Relaxed structures: Pbcn V2C(110) on Fm-3m Cu(110)

1 cell of V2C(110) on 4 of Cu(110), with [001] along [1-10]; the film is strained by +1.0% and −2.1% in the plane and +0.5% along its normal. The learned potential PET-MAD placed the film on the substrate, for up to three pairs of terminations. DFT then relaxed up to 6 Å on each side of the interface, with the rest of the substrate held and the rest of the film rigid, and the same atoms of each slab alone.

The interface (16 C, 40 Cu and 32 V atoms), relaxed in r2SCAN+rVV10:
88
Lattice="5.0479 0 0 0 7.1388 0 0 0 40.32" pbc="T T F"
Cu 1.266 1.783 7.458
Cu 3.789 1.783 7.458
Cu 1.266 5.352 7.458
Cu 3.789 5.352 7.458
Cu 0.004 3.568 8.593
Cu 2.528 3.568 8.593
Cu 0.004 7.137 8.593
Cu 2.528 7.137 8.593
Cu 1.267 1.785 9.89
Cu 3.791 1.785 9.89
Cu 1.267 5.354 9.89
Cu 3.791 5.354 9.89
Cu 0.001 0 11.125
Cu 2.525 0 11.125
Cu 0.001 3.569 11.125
Cu 2.525 3.569 11.125
Cu 1.262 1.785 12.363
Cu 3.786 1.785 12.363
Cu 1.262 5.354 12.363
Cu 3.786 5.354 12.363
Cu 5.045 0 13.625
Cu 0.004 3.57 13.625
Cu 2.521 3.568 13.624
Cu 2.527 7.138 13.623
Cu 1.262 1.771 14.918
Cu 3.788 1.796 14.869
Cu 3.786 5.34 14.919
Cu 1.262 5.365 14.869
Cu 2.534 0.003 16.129
Cu 0.028 3.569 16.131
Cu 2.517 3.571 16.132
Cu 5.023 7.136 16.132
Cu 3.792 1.833 17.342
Cu 1.265 5.401 17.343
Cu 1.275 1.745 17.476
Cu 3.775 5.313 17.477
Cu 0.021 0.059 18.621
Cu 2.382 3.543 18.641
Cu 5.042 3.638 18.618
Cu 2.679 7.125 18.631
V 3.886 1.978 19.912
V 1.198 5.55 19.913
V 1.589 0.931 20.616
V 3.489 4.499 20.616
V 0.966 3.412 21.307
V 4.112 6.981 21.308
C 5.036 1.637 21.473
C 0.043 5.207 21.471
C 2.501 0.536 22.343
C 2.577 4.105 22.344
V 3.422 2.301 22.416
V 1.657 5.87 22.415
V 0.864 1.307 23.229
V 4.215 4.877 23.228
V 3.41 0.089 24.109
V 1.669 3.658 24.11
C 0.015 0.828 25.009
V 4.176 2.628 24.967
C 0.016 4.397 25.009
V 0.902 6.197 24.968
V 1.658 1.506 25.949
C 2.537 3.301 25.892
V 3.42 5.077 25.948
C 2.542 6.871 25.892
V 4.188 0.474 26.779
V 0.891 4.041 26.779
V 3.416 2.854 27.676
V 1.661 6.421 27.678
C 0.024 0.021 28.547
V 0.9 1.821 28.51
C 0.007 3.589 28.547
V 4.179 5.391 28.512
C 2.525 2.468 29.45
V 3.442 0.685 29.488
V 1.637 4.253 29.489
C 2.554 6.037 29.451
V 4.159 3.21 30.316
V 0.919 6.779 30.315
V 1.667 2.064 31.276
V 3.413 5.631 31.275
V 4.243 0.977 31.983
V 0.835 4.548 31.98
C 0.004 2.766 32.16
C 0.027 6.334 32.158
V 3.321 3.37 32.842
V 1.756 6.939 32.843
C 2.656 1.543 32.946
C 2.421 5.114 32.943

The strained slab of Pbcn V2C(110) alone (16 C and 32 V atoms), relaxed in r2SCAN+rVV10:
48
Lattice="5.0479 0 0 0 7.1388 0 0 0 26.88" pbc="T T F"
V 3.894 2.17 6.921
V 1.229 5.786 6.928
V 3.365 4.411 7.646
V 1.716 0.864 7.65
V 0.923 3.416 8.287
C 5.033 5.174 8.341
V 4.151 6.984 8.288
C 0.046 1.602 8.374
V 3.446 2.282 9.341
V 1.636 5.852 9.328
C 2.527 0.508 9.376
C 2.552 4.076 9.371
V 0.846 1.298 10.214
V 4.242 4.87 10.205
V 3.419 0.067 11.103
V 1.664 3.638 11.102
C 0.02 0.809 11.994
V 4.175 2.608 11.955
C 0.012 4.379 11.99
V 0.905 6.176 11.957
V 1.659 1.483 12.936
C 2.538 3.279 12.879
V 3.421 5.054 12.935
C 2.543 6.848 12.879
V 4.189 0.451 13.765
V 0.891 4.018 13.765
V 3.417 2.831 14.663
V 1.662 6.398 14.665
V 0.901 1.799 15.497
C 0.008 3.566 15.534
V 4.18 5.368 15.499
C 0.025 7.136 15.534
C 2.526 2.445 16.437
C 2.555 6.014 16.438
V 3.443 0.662 16.474
V 1.637 4.23 16.476
V 4.16 3.188 17.303
V 0.92 6.756 17.301
V 1.668 2.041 18.263
V 3.414 5.608 18.261
V 4.244 0.954 18.969
V 0.836 4.525 18.967
C 0.005 2.743 19.146
C 0.028 6.312 19.145
V 3.322 3.347 19.829
V 1.757 6.916 19.83
C 2.657 1.52 19.933
C 2.422 5.091 19.93

The interface (16 C, 40 Cu and 32 V atoms), relaxed in r2SCAN+rVV10:
88
Lattice="5.0479 0 0 0 7.1388 0 0 0 40.32" pbc="T T F"
Cu 1.266 1.783 7.448
Cu 3.789 1.783 7.448
Cu 1.266 5.352 7.448
Cu 3.789 5.352 7.448
Cu 0.004 3.568 8.583
Cu 2.528 3.568 8.583
Cu 0.004 7.137 8.583
Cu 2.528 7.137 8.583
Cu 1.267 1.785 9.88
Cu 3.791 1.785 9.88
Cu 1.267 5.354 9.88
Cu 3.791 5.354 9.88
Cu 0.001 0 11.115
Cu 2.525 0 11.115
Cu 0.001 3.569 11.115
Cu 2.525 3.569 11.115
Cu 1.262 1.785 12.353
Cu 3.786 1.785 12.353
Cu 1.262 5.354 12.353
Cu 3.786 5.354 12.353
Cu 2.524 0.002 13.611
Cu 0 3.567 13.616
Cu 2.518 3.572 13.61
Cu 5.042 7.137 13.615
Cu 1.255 1.78 14.904
Cu 3.782 1.788 14.866
Cu 3.781 5.349 14.903
Cu 1.252 5.357 14.865
Cu 5.039 0.005 16.135
Cu 2.503 3.565 16.113
Cu 5.036 3.57 16.138
Cu 2.525 7.133 16.114
Cu 3.79 1.803 17.349
Cu 1.224 5.369 17.348
Cu 1.255 1.788 17.443
Cu 3.771 5.355 17.439
Cu 2.442 0.087 18.58
Cu 2.567 3.678 18.581
Cu 0.125 3.535 18.681
Cu 4.886 7.122 18.665
V 3.438 1.931 19.906
V 1.525 5.504 19.908
C 5.005 2.835 20.6
C 5.002 6.409 20.592
V 0.867 1.077 20.71
V 4.099 4.65 20.703
C 2.495 1.762 21.61
V 1.549 3.507 21.577
C 2.468 5.328 21.61
V 3.41 7.076 21.576
V 4.124 2.505 22.481
V 0.836 6.073 22.479
V 1.599 1.319 23.349
V 3.363 4.889 23.348
V 4.117 0.28 24.194
C 5.001 2.054 24.244
V 0.844 3.849 24.194
C 5.009 5.623 24.243
C 2.478 0.951 25.127
C 2.483 4.521 25.127
V 3.361 2.726 25.183
V 1.6 6.294 25.184
V 0.832 1.69 26.013
V 4.129 5.262 26.014
V 3.357 0.503 26.911
V 1.603 4.071 26.913
V 4.123 3.037 27.743
V 0.839 6.605 27.742
C 5.004 1.24 27.799
C 5.006 4.81 27.798
C 2.482 0.122 28.678
V 1.592 1.896 28.722
C 2.48 3.691 28.679
V 3.37 5.466 28.722
V 4.13 0.854 29.564
V 0.831 4.42 29.563
V 3.313 3.276 30.459
V 1.65 6.847 30.461
C 5.017 0.441 31.3
C 4.995 4.008 31.301
V 0.819 2.234 31.406
V 4.147 5.801 31.407
V 3.308 1.111 32.124
V 1.659 4.68 32.123
C 2.437 2.868 32.42
C 2.527 6.438 32.421
V 0.847 0 32.953
V 4.113 3.574 32.952

The strained slab of Pbcn V2C(110) alone (16 C and 32 V atoms), relaxed in r2SCAN+rVV10:
48
Lattice="5.0479 0 0 0 7.1388 0 0 0 26.88" pbc="T T F"
V 3.389 1.993 6.945
V 1.561 5.566 6.944
C 0.012 2.76 7.419
C 4.937 6.329 7.418
V 0.787 0.957 7.799
V 4.162 4.526 7.797
V 1.57 3.45 8.513
V 3.379 7.02 8.513
C 2.474 1.672 8.603
C 2.475 5.241 8.602
V 4.162 2.427 9.426
V 0.787 5.996 9.426
V 1.6 1.304 10.336
V 3.35 4.874 10.335
V 4.111 0.266 11.157
C 4.995 2.041 11.219
V 0.838 3.836 11.157
C 5.003 5.611 11.219
C 2.473 0.931 12.105
C 2.477 4.501 12.104
V 3.355 2.706 12.16
V 1.594 6.274 12.162
V 0.826 1.67 12.991
V 4.123 5.242 12.991
V 3.352 0.483 13.888
V 1.597 4.051 13.89
V 4.117 3.017 14.72
V 0.833 6.585 14.72
C 4.998 1.22 14.776
C 5 4.791 14.776
C 2.476 0.102 15.656
V 1.586 1.876 15.699
C 2.475 3.671 15.656
V 3.364 5.446 15.699
V 4.125 0.834 16.541
V 0.825 4.401 16.54
V 3.308 3.256 17.436
V 1.644 6.828 17.438
C 5.011 0.421 18.278
C 4.989 3.988 18.278
V 0.813 2.214 18.383
V 4.141 5.782 18.384
V 3.302 1.092 19.102
V 1.653 4.661 19.101
C 2.431 2.849 19.397
C 2.522 6.419 19.398
V 4.107 3.555 19.93
V 0.842 7.119 19.93

The interface (16 C, 40 Cu and 32 V atoms), relaxed in r2SCAN+rVV10:
88
Lattice="5.0479 0 0 0 7.1388 0 0 0 40.32" pbc="T T F"
Cu 1.266 1.783 7.337
Cu 3.789 1.783 7.337
Cu 1.266 5.352 7.337
Cu 3.789 5.352 7.337
Cu 0.004 3.568 8.472
Cu 2.528 3.568 8.472
Cu 0.004 7.137 8.472
Cu 2.528 7.137 8.472
Cu 1.267 1.785 9.77
Cu 3.791 1.785 9.77
Cu 1.267 5.354 9.77
Cu 3.791 5.354 9.77
Cu 0.001 0 11.005
Cu 2.525 0 11.005
Cu 0.001 3.569 11.005
Cu 2.525 3.569 11.005
Cu 1.262 1.785 12.243
Cu 3.786 1.785 12.243
Cu 1.262 5.354 12.243
Cu 3.786 5.354 12.243
Cu 2.524 0.005 13.492
Cu 5.044 0 13.519
Cu 2.523 3.57 13.518
Cu 5.043 3.574 13.492
Cu 1.253 1.796 14.776
Cu 3.786 1.789 14.784
Cu 1.26 5.364 14.776
Cu 3.775 5.359 14.783
Cu 2.505 0.029 15.994
Cu 0.002 3.599 15.994
Cu 5.032 0.001 16.059
Cu 2.525 3.571 16.058
Cu 1.138 1.759 17.265
Cu 3.737 1.851 17.271
Cu 1.364 5.325 17.268
Cu 3.813 5.423 17.271
Cu 2.533 0.113 18.436
Cu 5.01 3.682 18.437
Cu 2.2 2.58 19.211
Cu 0.295 6.15 19.21
V 4.681 1.533 19.963
C 3.84 3.344 20.023
V 2.86 5.103 19.962
C 3.702 6.913 20.023
C 1.231 2.183 20.927
C 1.262 5.753 20.927
V 2.092 0.385 21.008
V 0.401 3.954 21.008
V 2.881 2.909 21.777
V 4.66 6.478 21.778
V 0.35 1.653 22.698
V 2.142 5.223 22.699
V 2.879 0.637 23.523
V 4.661 4.207 23.525
C 3.766 2.413 23.562
C 3.774 5.982 23.562
C 1.245 1.311 24.465
V 2.131 3.079 24.509
C 1.247 4.88 24.466
V 0.362 6.648 24.509
V 4.645 2.04 25.348
V 2.895 5.612 25.348
V 2.123 0.853 26.245
V 0.368 4.42 26.248
C 3.769 1.59 27.133
V 2.889 3.387 27.077
C 3.772 5.16 27.133
V 4.652 6.955 27.077
C 1.242 0.466 28.018
V 0.36 2.244 28.045
C 1.252 4.036 28.019
V 2.133 5.815 28.044
V 2.875 1.223 28.89
V 4.666 4.789 28.89
V 2.09 3.563 29.804
V 0.404 7.133 29.808
C 3.779 0.759 30.607
V 4.672 2.555 30.642
C 3.763 4.329 30.606
V 2.869 6.124 30.644
V 2.184 1.422 31.687
C 1.254 3.219 31.675
V 0.312 4.991 31.685
C 1.239 6.789 31.683
V 4.597 0.41 32.343
V 2.943 3.973 32.341
V 4.995 2.638 33.067
V 2.559 6.194 33.061

The strained slab of Pbcn V2C(110) alone (16 C and 32 V atoms), relaxed in r2SCAN+rVV10:
48
Lattice="5.0479 0 0 0 7.1388 0 0 0 26.88" pbc="T T F"
C 3.922 3.368 6.927
C 3.61 6.937 6.927
V 4.524 1.496 7.1
V 3.009 5.066 7.1
C 1.246 2.122 7.725
C 1.239 5.691 7.725
V 2.048 0.323 7.888
V 0.436 3.892 7.888
V 2.901 2.808 8.554
V 4.631 6.377 8.554
V 0.321 1.671 9.563
V 2.163 5.24 9.563
V 2.851 0.636 10.389
C 3.745 2.417 10.428
V 4.681 4.205 10.39
C 3.787 5.986 10.428
C 1.236 1.322 11.329
C 1.248 4.892 11.33
V 2.132 3.087 11.374
V 0.352 6.656 11.374
V 4.641 2.052 12.216
V 2.891 5.623 12.216
V 2.119 0.865 13.114
V 0.364 4.432 13.116
V 2.885 3.399 13.945
V 4.648 6.967 13.945
C 3.765 1.602 14.001
C 3.768 5.172 14.001
C 1.238 0.478 14.886
V 0.356 2.256 14.913
C 1.248 4.048 14.887
V 2.129 5.827 14.912
V 2.871 1.234 15.758
V 4.662 4.801 15.758
V 0.4 0.006 16.676
V 2.086 3.575 16.672
C 3.775 0.771 17.475
V 4.668 2.567 17.511
C 3.759 4.341 17.474
V 2.865 6.136 17.512
C 1.25 3.231 18.543
V 2.18 1.434 18.555
V 0.308 5.003 18.553
C 1.235 6.801 18.551
V 4.593 0.422 19.211
V 2.939 3.985 19.209
V 4.991 2.65 19.935
V 2.555 6.205 19.929
